Relaxed crystal structures

SiNBr (Pca21), relaxed in r2SCAN+D4:
{"group": "Pca2_1", "cell": {"a": 5.512, "b": 8.428, "c": 4.881}, "sites": [["Si", "4a", 0.4029, 0.0778, 0.282], ["N", "4a", 0.3722, 0.0347, 0.6263], ["Br", "4a", 0.4963, 0.3287, 0.2202]]}

GeNBr (Pca21), relaxed in r2SCAN+D4:
{"group": "Pca2_1", "cell": {"a": 5.773, "b": 8.577, "c": 5.131}, "sites": [["Ge", "4a", 0.4062, 0.0843, 0.282], ["N", "4a", 0.3741, 0.041, 0.6287], ["Br", "4a", 0.4999, 0.3387, 0.2053]]}

GeNCl (Pca21), relaxed in r2SCAN+D4:
{"group": "Pca2_1", "cell": {"a": 5.734, "b": 8.063, "c": 5.114}, "sites": [["Ge", "4a", 0.4069, 0.0899, 0.282], ["N", "4a", 0.3757, 0.0464, 0.6299], ["Cl", "4a", 0.4979, 0.3409, 0.2063]]}

SiNF (Pca21), relaxed in r2SCAN+D4:
{"group": "Pca2_1", "cell": {"a": 5.609, "b": 4.958, "c": 4.924}, "sites": [["Si", "4a", 0.3905, 0.1145, 0.282], ["N", "4a", 0.3697, 0.0253, 0.618], ["F", "4a", 0.4077, 0.4328, 0.2606]]}

PON (Pca21), relaxed in r2SCAN+D4:
{"group": "Pca2_1", "cell": {"a": 5.017, "b": 6.149, "c": 4.532}, "sites": [["P", "4a", 0.4214, 0.1383, 0.282], ["N", "4a", 0.377, 0.0619, 0.6367], ["O", "4a", 0.5071, 0.3556, 0.2109]]}

GeNCl (Pmn21), relaxed in r2SCAN+D4:
{"group": "Pmn2_1", "cell": {"a": 3.142, "b": 7.782, "c": 4.69}, "sites": [["Ge", "2a", 0, 0.0942, 0.28], ["N", "2a", 0, 0.9423, 0.5834], ["Cl", "2a", 0, 0.3491, 0.4409]]}
